Relaxed structures: amorphous SiO2/HfO2 with an oxide layer of 75% Ti and 25% U

Each slab has the added oxide between SiO2 below and HfO2 above. Learned potentials melted, quenched and relaxed it. DFT then relaxed only its middle, for up to 12 steps.

A slab (Hf24O114Si24Ti6U2), relaxed in r2SCAN:
170
Lattice="10.5 0 0 0 10.5 0 0 0 30" pbc="T T F"
O 4.485 0.013 5.104
O 4.401 7.62 5.166
O 4.502 2.638 5.65
O 2.312 8.982 5.744
Si 3.951 9.093 5.702
O 3.802 5.15 5.846
Si 5.057 1.201 6.101
O 6.688 1.162 6.266
Si 4.222 6.594 6.447
O 2.048 3.235 6.478
Si 3.596 3.694 6.494
O 0.42 6.954 6.88
Si 1.615 8.083 6.953
O 10.227 4.294 7.103
O 8.996 0.065 7.152
O 5.656 6.439 7.189
O 4.698 9.013 7.166
O 8.428 6.353 7.379
O 2.917 7.122 7.362
Si 7.608 0.792 7.582
O 4.47 0.941 7.618
Si 0.862 3.185 7.578
Si 9.959 5.845 7.62
O 0.477 1.61 7.761
O 0.916 9.347 7.754
Si 10.395 0.1 8.015
O 4.059 3.789 8.042
Si 6.963 6.134 8.081
Si 5.059 10.08 8.314
O 6.933 4.547 8.372
O 8.03 2.126 8.453
O 6.671 10.283 8.481
O 1.39 3.783 9.005
O 10.198 5.789 9.223
Si 7.311 3.285 9.326
O 7.026 6.958 9.437
Si 4.521 3.646 9.581
O 9.942 10.416 9.584
O 5.846 2.72 9.682
O 4.151 10.032 9.65
Si 0.819 4.907 9.998
O 4.483 7.614 10.07
O 4.919 5.073 10.267
O 2.028 5.917 10.322
O 3.486 2.891 10.586
O 8.156 3.677 10.673
Si 3.757 8.906 10.716
O 8.331 8.617 10.796
Si 7.588 7.211 10.926
Si 9.039 10.065 10.866
O 2.204 8.414 10.955
O 7.921 0.71 11.134
Si 4.884 6.435 11.116
O 0.333 4.297 11.404
O 8.567 6.092 11.568
Si 2.205 6.903 11.589
O 5.28 1.201 11.74
O 6.228 7.034 11.814
Si 3.971 2.171 11.956
Si 8.161 4.587 12.048
O 3.663 6.454 12.209
O 4.229 9.255 12.231
O 9.884 10.025 12.227
Ti 6.79 0.727 12.542
O 2.864 1.077 12.457
O 6.648 4.516 12.628
O 1.137 6.611 12.775
O 4.38 3.268 13.074
O 1.747 3.067 13.341
O 6.985 9.552 13.275
O 9.102 4.233 13.374
U 0.822 4.595 13.448
O 1.467 9.445 13.379
Si 10.385 9.789 13.71
O 6.976 2.083 13.773
U 3.244 10.098 13.858
Ti 5.955 3.535 14.001
O 10.277 0.689 14.509
O 4.603 0.751 14.553
O 9.86 8.573 14.615
Si 6.644 8.746 14.621
O 5.049 8.695 14.877
O 2.221 5.244 15.002
O 7.291 7.27 14.973
O 10.277 5.893 15.177
O 7.086 4.548 15.28
O 2.555 8.343 15.315
O 2.169 0.988 15.436
O 0.108 3.103 15.406
Si 0.587 1.528 15.646
O 4.673 3.41 15.722
Ti 1.276 7.062 15.685
Hf 8.979 4.411 15.752
O 7.435 9.556 15.828
O 4.654 6.106 16.029
Hf 8.855 8.018 16.315
Hf 4.068 1.551 16.45
Ti 3.349 4.588 16.424
Ti 6.429 6.033 16.496
Hf 4.123 8.059 16.622
O 6.204 1.334 16.725
O 0.297 8.012 17.017
O 0.026 1.153 17.116
O 2.576 2.934 17.089
O 8.507 6.055 17.086
O 2.31 6.518 17.104
O 4.362 10.078 17.21
O 6.128 7.754 17.428
O 8.668 3.441 17.565
O 6.349 4.761 17.739
Hf 6.856 10.127 17.743
O 8.754 9.191 17.968
Hf 6.495 2.764 18.152
O 3.543 4.84 18.28
O 1.89 9.979 18.435
O 4.553 2.021 18.467
O 3.764 8.024 18.646
O 7.751 1.19 18.738
Ti 0.314 9.211 18.689
Hf 9.716 1.86 18.804
Hf 8.308 5.08 19.137
Hf 2.91 3.101 19.217
Hf 2.457 6.508 19.169
Hf 3.708 10.091 19.41
O 5.792 9.607 19.462
O 1.025 2.516 19.663
O 7.101 6.471 19.698
O 1.003 7.89 19.776
O 10.254 0.186 19.879
Hf 5.558 7.562 19.895
O 6.727 3.611 19.963
O 9.767 5.974 20.048
O 9.211 3.363 20.126
O 1.782 4.849 20.212
O 4.067 6.303 20.348
O 3.164 1.21 20.491
O 4.095 3.558 20.8
O 9.258 8.728 21.106
O 3.552 9.065 21.132
Hf 0.257 3.639 21.331
Hf 10.476 7.076 21.684
Hf 5.876 3.361 21.798
Hf 3.141 5.21 21.849
O 6.184 7.651 21.832
Hf 10.384 10.406 21.948
O 6.608 1.45 22.022
O 2.063 6.821 22.167
Hf 2.967 1.729 22.402
O 10.156 5.154 22.448
O 10.115 1.986 22.545
Hf 7.829 8.773 22.484
O 2.214 3.658 22.575
O 1.681 0.284 22.706
O 7.636 3.861 22.74
O 4.848 5.281 22.676
O 0.595 8.695 22.954
Hf 2.686 8.853 22.957
O 8.771 10.452 23.101
O 4.683 2.472 23.226
O 8.892 7.194 23.19
Hf 5.722 0.537 23.639
O 3.803 0.086 23.658
Hf 8.405 2.11 23.66
Hf 5.49 6.995 23.699
O 6.288 9.065 23.81
Hf 8.529 5.237 23.875
O 3.736 7.726 24.202
O 6.875 5.996 24.674
O 6.962 1.418 24.83
O 9.127 3.582 24.779

A slab (Hf24O114Si24Ti6U2), relaxed in r2SCAN:
170
Lattice="10.5 0 0 0 10.5 0 0 0 29" pbc="T T F"
O 0.985 2.749 5.011
O 1.237 5.369 5.138
O 4.037 5.784 5.209
O 2.121 0.061 5.385
O 10.129 0.573 5.386
O 2.299 7.861 5.363
O 9.185 4.072 5.594
Si 1.067 1.28 5.72
Si 0.334 4.105 5.708
O 6.572 4.59 5.697
Si 2.515 6.272 5.686
O 8.583 8.67 5.69
O 7.373 2.01 5.773
O 6.233 7.219 5.757
Si 5.492 5.781 6.023
Si 7.741 3.559 6.225
O 6.373 9.893 6.23
Si 1.964 9.177 6.26
Si 9.562 9.841 6.298
Si 7.108 8.425 6.389
Si 7.122 0.737 6.788
O 0.416 9.106 6.81
O 8.574 0.166 7.315
O 1.441 1.63 7.289
O 0.587 4.054 7.309
O 2.531 6.176 7.303
O 5.068 5.57 7.583
O 2.905 9.26 7.586
O 7.752 3.458 7.88
O 3.155 3.699 7.854
O 7.347 8.009 7.949
O 6.284 1.317 8.045
Si 1.657 3.068 8.025
Si 3.575 5.255 8.138
Si 7.285 2.336 8.951
Si 2.662 9.064 9.159
O 8.719 1.68 9.324
O 1.306 8.203 9.411
Si 7.922 8.202 9.441
O 9.199 7.188 9.486
O 2.458 0.082 9.641
O 1.458 2.642 9.582
O 3.35 5.549 9.747
O 3.973 8.375 9.819
O 8.544 9.625 9.893
Si 0.168 7.291 10.139
Si 1.585 1.214 10.347
O 0.803 5.798 10.281
Si 9.047 0.555 10.421
O 6.69 2.766 10.404
O 6.634 7.926 10.359
O 0.133 0.592 10.7
Si 5.159 8.262 10.945
Si 2.267 5.616 10.992
O 10.441 7.944 11.614
O 8.235 1.012 11.748
O 2.407 1.423 11.734
O 5.155 9.717 11.676
Si 7.178 2.261 11.912
O 2.388 4.303 11.924
O 4.898 7.081 12.01
O 2.281 6.908 12.081
O 5.917 1.634 12.693
Si 1.135 7.927 12.704
O 7.89 3.408 12.815
O 1.714 9.452 12.821
Si 2.266 0.454 13.036
O 0.039 3.93 13.288
Ti 5.393 10.493 13.3
Ti 1.65 3.581 13.462
O 3.677 0.45 13.812
O 1.16 1.418 13.789
O 6.186 8.744 13.906
O 5.301 5.065 13.964
U 4.647 6.769 14.091
O 0.499 7.425 14.089
Ti 8.748 3.824 14.397
O 2.592 5.225 14.408
O 3.631 8.171 14.559
O 8.963 10.328 14.567
Ti 10.274 0.889 14.99
O 9.336 5.455 14.959
O 6.245 0.505 15.115
Si 10.101 6.849 15.328
Hf 7.456 9.171 15.343
O 9.508 2.455 15.361
O 7.192 3.602 15.537
O 1.596 3.315 15.571
O 6.334 6.488 15.733
O 8.938 7.874 15.767
O 0.945 10.472 16.087
O 4.445 3.484 16.176
Ti 6.014 4.793 16.172
Hf 5.197 1.6 16.33
U 2.486 4.797 16.353
O 0.709 6.62 16.533
O 3.672 0.434 16.577
O 3.945 6.138 16.608
Si 2.202 10.495 17.057
O 6.755 9.092 17.192
O 2.321 9.018 17.817
O 6.463 4.322 17.999
O 6.147 1.447 18.102
O 1.936 3.828 18.214
O 1.866 1.053 18.283
O 9.496 9.063 18.326
O 9.516 3.829 18.43
O 9.28 6.565 18.376
O 9.442 1.424 18.494
O 2.327 6.47 18.498
O 5.86 6.895 18.511
Hf 4.011 7.621 18.478
Hf 0.529 7.677 18.484
Hf 7.712 7.954 18.526
Hf 7.755 2.768 18.702
Ti 0.497 2.696 18.937
O 4.291 9.403 19.449
Hf 5.842 0.269 19.846
Hf 5.908 5.293 19.835
Hf 9.475 10.427 19.829
Hf 2.452 0.003 19.927
O 4.214 4.235 19.857
Hf 9.354 5.278 19.928
O 7.497 9.458 19.877
Hf 2.442 5.058 19.955
O 0.803 9.302 19.989
O 7.612 4.091 20.202
O 7.546 1.47 20.313
O 0.623 3.974 20.302
O 0.535 6.597 20.28
O 4.044 6.734 20.317
O 7.66 6.656 20.338
O 4.107 1.255 20.381
O 0.656 1.377 20.376
O 2.359 0.239 21.997
O 5.868 0.243 21.994
O 9.37 0.242 21.99
O 2.357 5.491 21.998
O 5.867 5.496 21.994
O 9.364 5.496 22.001
O 2.362 2.764 22.196
O 5.865 2.767 22.186
O 9.363 2.77 22.188
O 2.372 8.017 22.193
O 5.871 8.02 22.185
O 9.374 8.017 22.193
Hf 0.611 1.649 22.479
Hf 4.115 1.652 22.482
Hf 7.616 1.652 22.475
Hf 0.621 6.9 22.487
Hf 4.121 6.903 22.48
Hf 7.621 6.903 22.481
Hf 2.363 4.235 23.582
Hf 5.866 4.237 23.576
Hf 9.363 4.236 23.581
Hf 2.372 9.485 23.582
Hf 5.874 9.485 23.577
Hf 9.374 9.488 23.577
O 4.118 0.276 23.95
O 7.625 0.276 23.945
O 4.114 5.527 23.948
O 0.616 0.274 23.951
O 0.609 3.083 24.008
O 4.117 3.087 24.007
O 7.613 3.086 24.004
O 0.615 5.524 23.958
O 7.612 5.528 23.953
O 0.626 8.332 24.014
O 4.127 8.335 24.008
O 7.621 8.336 24.006

A slab (Hf24O114Si24Ti6U2), relaxed in r2SCAN:
170
Lattice="10.5 0 0 0 10.5 0 0 0 29" pbc="T T F"
O 5.09 1.649 5.119
O 2.459 2.173 5.134
O 3.092 10.142 5.101
O 7.808 2.2 5.383
O 2.63 7.328 5.408
Si 3.602 1.123 5.604
O 6.095 4.151 5.645
O 10.441 2.784 5.699
Si 6.279 2.517 5.835
O 2.141 4.635 5.792
O 9.418 0.23 5.862
O 0.182 6.115 5.854
Si 1.507 3.139 6.031
Si 3.26 8.761 5.951
Si 9.194 1.832 6.16
Si 1.749 6.162 6.184
O 4.846 8.746 6.175
O 8.343 5.433 6.291
O 9.32 8.074 6.418
Si 6.777 5.261 6.636
O 6.265 6.781 6.591
O 7.219 9.412 6.713
Si 9.443 6.507 6.79
Si 8.832 9.543 6.814
Si 6.088 8.315 7.081
O 3.617 1.126 7.235
O 6.202 2.205 7.434
O 2.619 8.9 7.429
O 1.699 2.822 7.626
O 8.988 1.961 7.785
O 1.749 6.509 7.792
O 6.53 4.688 8.135
Si 3.077 2.262 8.262
O 9.324 9.931 8.313
O 4.138 3.494 8.362
O 9.465 6.393 8.421
Si 5.746 3.326 8.512
Si 2.61 7.685 8.504
O 5.972 8.357 8.714
O 3.969 6.852 8.817
Si 8.969 0.87 8.996
O 7.506 0.693 9.619
O 2.917 1.599 9.692
Si 5.109 7.472 9.791
O 6.085 2.832 10.013
Si 9.412 6.489 10.008
O 1.918 7.831 9.979
O 9.938 1.364 10.205
O 8.208 5.547 10.506
O 0.269 5.844 10.57
O 5.722 6.195 10.569
Si 6.542 1.424 10.678
O 9.227 7.949 10.725
O 2.698 5.199 10.817
O 5.312 0.418 10.922
Si 1.691 6.5 10.912
O 4.467 8.477 10.896
Si 2.833 1.67 11.29
Si 6.993 5.888 11.523
Si 10.316 2.01 11.634
O 1.39 2.357 11.607
Si 4.386 9.867 11.713
O 2.95 0.128 11.765
O 9.487 3.373 12.038
O 7.271 1.629 12.082
O 3.771 2.714 12.108
O 7.279 7.276 12.305
Si 8.751 7.984 12.314
O 1.869 6.711 12.519
O 7.156 4.733 12.659
U 2.78 4.514 12.791
O 10.09 1.047 12.915
O 8.458 9.448 12.883
O 4.416 5.634 13.128
O 9.775 7.079 13.201
O 1.104 9.227 13.155
O 4.788 9.618 13.249
O 0.977 4.295 13.355
Hf 8.087 0.726 13.608
U 8.984 4.45 13.703
Ti 1.07 7.666 14.099
Ti 0.604 10.48 14.357
O 8.203 2.668 14.536
Si 5.354 9.442 14.741
Ti 4.226 6.396 14.814
O 2.842 7.535 14.805
O 6.521 0.138 14.879
O 5.745 7.855 14.881
O 1.903 1.055 14.99
O 2.893 4.863 15.006
O 8.264 5.571 15.026
O 9.389 0.441 15.256
O 0.42 6.202 15.316
O 0.447 8.98 15.507
O 10.219 3.696 15.574
O 4.501 9.859 16.044
Ti 1.311 4.604 16.062
O 5.334 5.669 16.073
O 8.342 8.018 16.31
O 4.176 2.063 16.434
Ti 6.653 6.867 16.403
Hf 9.112 2.196 16.559
Hf 5.937 1.239 16.692
Ti 2.468 1.552 16.698
Hf 9.554 6.44 16.823
Hf 9.55 9.617 17.018
O 7.192 2.799 17.156
O 1.835 3.213 17.184
O 7.939 0.401 17.299
O 0.289 0.832 17.318
O 7.801 5.682 17.492
O 5.793 7.85 17.626
O 0.71 5.426 17.677
O 2.68 7.722 17.746
O 10.277 7.9 18.027
Hf 3.962 9.213 18.004
O 2.65 0.298 18.086
O 9.606 3.075 18.247
O 5.628 0.293 18.373
Hf 7.86 4.092 19.042
Hf 1.391 7.302 19.125
O 9.463 10.231 19.137
Hf 7.49 0.325 19.362
Hf 0.866 0.379 19.387
Hf 0.613 4.024 19.436
Hf 6.039 7.419 19.645
O 9.444 5.051 19.716
O 4.394 8.444 19.721
O 1.447 2.184 19.924
O 7.463 2.219 19.944
O 6.765 5.544 19.934
O 1.672 9.116 19.937
O 1.885 5.534 19.956
O 7.227 8.935 19.991
O 0.563 0.338 21.637
O 5.812 0.333 21.649
O 0.558 3.833 21.637
O 0.56 7.335 21.639
O 5.808 3.828 21.651
O 5.809 7.324 21.65
O 3.092 0.333 21.833
O 8.341 0.331 21.842
O 3.088 3.837 21.835
O 3.09 7.335 21.835
O 8.338 7.33 21.845
O 8.335 3.828 21.85
Hf 1.974 2.084 22.116
Hf 7.224 2.078 22.137
Hf 1.974 5.585 22.119
Hf 7.224 5.579 22.137
Hf 1.975 9.085 22.119
Hf 7.227 9.08 22.133
Hf 4.558 0.331 23.229
Hf 9.816 0.332 23.228
Hf 4.557 3.832 23.231
Hf 9.815 3.829 23.229
Hf 4.557 7.331 23.231
Hf 9.814 7.331 23.229
O 0.611 2.084 23.594
O 3.411 2.083 23.645
O 5.854 2.078 23.609
O 0.61 5.582 23.595
O 5.854 5.577 23.609
O 0.609 9.086 23.593
O 5.853 9.081 23.6
O 8.668 2.078 23.662
O 3.411 5.585 23.65
O 8.669 5.582 23.659
O 3.41 9.083 23.653
O 8.668 9.082 23.659

A slab (Hf24O114Si24Ti6U2), relaxed in r2SCAN:
170
Lattice="10.5 0 0 0 10.5 0 0 0 29" pbc="T T F"
O 4.387 8.602 5.086
O 2.157 7.042 5.226
O 7.006 9.18 5.251
O 1.742 9.541 5.304
O 4.971 0.527 5.496
O 9.665 8.575 5.513
Si 2.89 8.423 5.662
Si 5.517 9.542 5.803
O 5.868 2.868 5.941
O 10.315 5.756 5.906
O 10.125 0.453 6.034
O 2.182 4.626 5.966
O 7.888 6.806 6.01
O 8.047 4.34 6.11
Si 8.16 8.385 6.085
Si 0.329 9.527 6.124
O 3.144 2.26 6.249
Si 1.388 6 6.203
Si 4.702 1.822 6.407
O 0.4 2.81 6.424
Si 8.85 5.644 6.574
Si 1.938 3.24 6.729
Si 7.188 3.207 6.832
Si 9.874 1.693 7.005
O 8.286 2.009 6.988
O 3.113 8.473 7.278
O 5.635 9.435 7.416
O 1.496 6.551 7.735
O 8.072 8.752 7.679
O 0.643 9.047 7.661
O 4.987 1.571 8
O 8.966 5.626 8.198
Si 1.843 8.073 8.203
O 1.97 3.516 8.313
O 6.578 3.609 8.302
O 10.328 1.296 8.49
Si 6.776 9.222 8.543
Si 5.539 2.639 9.128
O 6.786 7.568 9.15
Si 8.153 6.641 9.355
O 2.367 8.421 9.665
Si 2.463 3.099 9.791
O 4.116 3.07 9.82
O 6.604 10.053 9.898
O 9.25 7.708 9.95
Si 0.099 1.076 10.058
O 1.596 1.748 10.286
O 6.625 2.221 10.253
O 7.786 5.514 10.453
O 10.463 10.029 10.584
O 9.456 2 10.782
O 1.979 4.257 10.817
Si 10.055 8.495 11.106
Si 2.379 7.958 11.213
Si 7.905 2.167 11.274
O 3.51 6.839 11.423
O 0.84 7.54 11.428
Si 6.278 10.39 11.483
O 4.814 0.63 11.552
Si 7.396 5.062 11.943
O 7.552 0.757 12
O 7.913 3.524 12.146
O 5.789 5.111 12.163
O 2.635 9.126 12.307
O 9.315 8.519 12.54
O 6.14 9.165 12.529
O 3.049 2.45 12.596
Si 4.334 1.49 12.85
U 1.535 3.848 12.822
Ti 4.378 6.052 12.809
O 0.261 5.111 12.871
O 8.092 6.052 13.011
O 5.665 2.209 13.367
O 3.068 5.064 13.512
O 4.935 7.38 13.934
Ti 8.928 7.361 13.946
Ti 2.384 9.812 13.972
O 1.012 0.49 14.126
O 3.81 0.508 14.061
Si 5.958 8.614 14.056
O 7.436 8.172 14.592
O 0.892 3.215 14.733
O 7.954 0.719 14.828
Ti 6.366 2.603 15
O 7.921 3.478 15.293
O 5.162 3.953 15.271
O 5.67 9.625 15.29
O 9.777 8.7 15.353
Ti 1.001 1.623 15.535
O 9.191 6.19 15.463
O 2.825 9.197 15.57
O 1.409 6.898 16.011
U 8.338 9.97 16.099
Hf 4.201 0.044 16.373
O 2.636 1.531 16.411
O 5.746 1.568 16.399
Ti 8.217 4.92 16.399
O 3.979 6.079 16.441
O 10.117 1.081 16.605
Si 5.048 4.924 16.561
O 6.565 5.534 16.751
Hf 10.363 7.188 17.052
Hf 2.807 7.356 17.461
O 8.47 8.722 17.621
O 4.221 9.053 17.746
O 7.821 0.687 17.867
O 4.732 3.905 17.884
O 9.207 5.489 17.868
O 0.994 8.775 17.86
O 0.839 3.332 17.995
O 7.978 3.276 18.065
O 4.293 1.064 18.449
Hf 9.68 2.071 18.403
Hf 2.638 2.407 18.375
O 1.216 6.308 18.428
Hf 6.244 2.043 18.486
O 1.586 1.009 19.098
O 3.672 6.458 19.084
O 9.632 0.536 19.63
Hf 0.735 4.838 19.639
Hf 0.879 9.692 19.613
Hf 4.649 9.745 19.639
Hf 8.01 9.724 19.598
Hf 8.115 4.86 19.662
Hf 4.738 5.027 19.732
O 6.472 5.902 19.66
O 6.332 0.577 19.82
O 2.774 3.658 19.975
O 6.258 8.618 20.047
O 6.223 3.319 20.074
O 9.738 3.303 20.058
O 9.674 8.614 20.125
O 2.769 8.963 20.105
O 9.707 5.847 20.291
O 1.006 9.796 21.75
O 0.998 4.545 21.754
O 4.498 4.546 21.755
O 8 4.543 21.754
O 4.505 9.791 21.75
O 7.999 9.795 21.753
O 0.999 2.02 21.948
O 4.501 2.018 21.941
O 7.997 2.017 21.945
O 0.995 7.269 21.948
O 8.003 7.264 21.942
O 4.499 7.266 21.951
Hf 2.75 3.135 22.234
Hf 6.248 3.137 22.236
Hf 9.747 3.135 22.236
Hf 2.748 8.382 22.233
Hf 6.252 8.383 22.235
Hf 9.748 8.385 22.233
Hf 1 0.547 23.334
Hf 4.502 0.547 23.332
Hf 7.998 0.549 23.336
Hf 0.994 5.797 23.339
Hf 4.496 5.797 23.341
Hf 7.999 5.799 23.338
O 2.747 4.501 23.71
O 6.246 4.505 23.711
O 9.747 4.505 23.709
O 2.753 9.751 23.705
O 6.253 9.754 23.707
O 9.753 9.758 23.701
O 2.753 1.693 23.757
O 6.247 1.698 23.764
O 9.747 1.698 23.763
O 2.743 6.943 23.763
O 6.252 6.946 23.762
O 9.745 6.949 23.769

A slab (Hf24O114Si24Ti6U2), relaxed in r2SCAN:
170
Lattice="10.5 0 0 0 10.5 0 0 0 29" pbc="T T F"
O 2.104 0.169 5.216
O 1.002 2.716 5.153
O 2.278 7.878 5.175
O 9.487 4.816 5.27
O 1.642 5.239 5.282
O 3.65 2.209 5.418
O 10.461 9.365 5.478
Si 0.465 4.179 5.695
Si 2.14 1.703 5.768
Si 1.547 9.244 5.757
O 7.857 9.764 5.824
O 6.905 5.936 5.918
O 4.192 6.049 5.86
Si 2.596 6.413 5.88
O 9.032 7.354 5.861
O 5.622 3.816 6.017
Si 8.516 5.862 6.131
O 6.033 1.217 6.19
Si 9.152 8.893 6.289
Si 4.952 2.414 6.366
Si 5.515 5.344 6.533
Si 6.982 0.121 6.892
O 0.287 3.91 7.285
O 2.01 1.713 7.404
O 2.138 6.531 7.435
O 1.738 9.137 7.36
O 8.753 5.523 7.695
O 6.092 9.52 7.722
O 8.085 0.843 7.875
O 4.447 2.524 7.916
O 9.304 9.105 7.924
O 5.449 5.414 8.169
O 3.814 0.083 8.284
Si 2.284 7.912 8.257
Si 3.244 1.565 8.446
Si 9.769 4.477 8.385
O 3.886 8.082 8.506
Si 4.805 9.402 8.693
O 8.86 3.159 8.771
Si 8.774 10.236 8.93
Si 6.021 5.632 9.639
O 6.707 7.094 9.638
O 1.565 7.987 9.678
O 10.302 5.099 9.814
O 9.639 0.653 9.939
O 6.694 1.756 9.946
O 2.847 2.079 9.903
Si 7.76 3.035 9.932
O 7.092 4.475 9.994
O 7.99 9.365 10.119
O 5.345 9.816 10.168
O 4.892 5.422 10.76
Si 7.589 7.869 10.773
Si 5.888 0.649 10.904
O 8.999 7.1 10.952
Si 10.084 5.926 11.241
Si 1.869 7.935 11.288
O 8.556 2.765 11.355
Ti 8.739 0.87 11.539
Si 3.255 2.122 11.471
O 4.649 1.319 11.648
O 3.458 7.868 11.584
O 0.975 6.637 11.725
O 1.306 9.319 11.938
O 6.988 0.282 12.035
O 3.602 3.581 12.05
O 6.713 7.875 12.12
O 2.035 1.405 12.209
Si 4.802 4.668 12.209
O 9.57 5.04 12.536
O 10.028 0.555 12.632
O 6.263 4.101 12.679
Si 1.131 0.189 12.766
Ti 7.979 3.604 13.178
O 4.384 5.795 13.279
U 4.807 7.822 13.289
O 5.171 9.744 13.567
O 7.719 1.935 13.651
O 2.929 8.202 14.111
Ti 6.511 0.496 14.154
O 1.286 0.161 14.332
O 1.4 4.407 14.362
Ti 10.371 5.224 14.498
O 8.755 4.06 14.76
O 0.408 6.957 14.801
O 7.738 9.897 14.98
O 5.384 7.399 15.197
O 5.599 1.353 15.346
U 1.913 7.993 15.839
O 9.468 1.186 15.92
Ti 0.942 0.722 16.092
O 3.78 3.436 16.112
Ti 2.178 4.123 16.105
O 2.901 6.149 16.143
Si 8.848 10.168 16.105
O 1.204 2.466 16.234
O 10.269 9.318 16.186
O 2.364 9.811 16.239
O 10.354 4.893 16.442
Hf 9.078 3.059 16.946
Hf 4.888 6.639 17.054
Hf 5.166 2.304 17.178
O 7.135 3.041 17.178
O 6.136 5.265 17.471
O 3.646 8.272 17.594
O 8.388 9.894 17.628
O 1.151 7.57 17.893
O 6.168 8.005 17.947
O 0.892 0.379 17.993
O 6.258 0.743 18.003
O 3.759 0.929 17.995
O 1.8 4.472 17.958
Hf 0.044 5.679 18.334
Hf 5.047 9.7 18.391
O 9.2 1.882 18.518
O 9.256 7.27 18.548
Hf 10.252 9.178 18.458
O 8.944 4.495 18.577
O 4.704 3.491 18.843
Hf 6.922 4.292 19.059
O 3.858 6.144 19.071
Hf 2.344 0.661 19.403
Hf 7.825 0.78 19.384
Hf 2.663 7.723 19.445
Hf 3.014 4.29 19.533
Hf 7.572 7.875 19.472
O 3.712 9.509 19.831
O 1.879 2.529 19.906
O 1.232 9.358 19.928
O 8.989 9.527 19.922
O 6.433 9.562 19.942
O 6.815 2.477 19.989
O 1.316 6.002 19.959
O 6.75 6.09 19.977
O 2.565 0.768 21.603
O 7.812 0.764 21.591
O 2.568 4.266 21.609
O 7.815 4.271 21.593
O 2.565 7.761 21.602
O 7.813 7.762 21.597
O 0.04 0.766 21.792
O 5.285 0.756 21.791
O 0.041 4.263 21.797
O 5.29 4.259 21.8
O 0.04 7.764 21.791
O 5.289 7.757 21.797
Hf 1.158 2.514 22.091
Hf 6.401 2.508 22.075
Hf 1.159 6.014 22.088
Hf 6.407 6.009 22.085
Hf 1.156 9.513 22.082
Hf 6.402 9.509 22.08
Hf 3.821 0.756 23.188
Hf 9.068 0.763 23.176
Hf 3.824 4.256 23.193
Hf 9.068 4.263 23.18
Hf 3.821 7.755 23.188
Hf 9.071 7.763 23.179
O 7.776 2.515 23.542
O 7.777 9.519 23.549
O 2.529 2.508 23.566
O 4.972 2.503 23.61
O 10.216 2.512 23.612
O 2.529 6.015 23.565
O 4.972 6.005 23.615
O 7.778 6.014 23.559
O 10.218 6.015 23.606
O 2.529 9.513 23.554
O 4.972 9.505 23.613
O 10.218 9.513 23.605
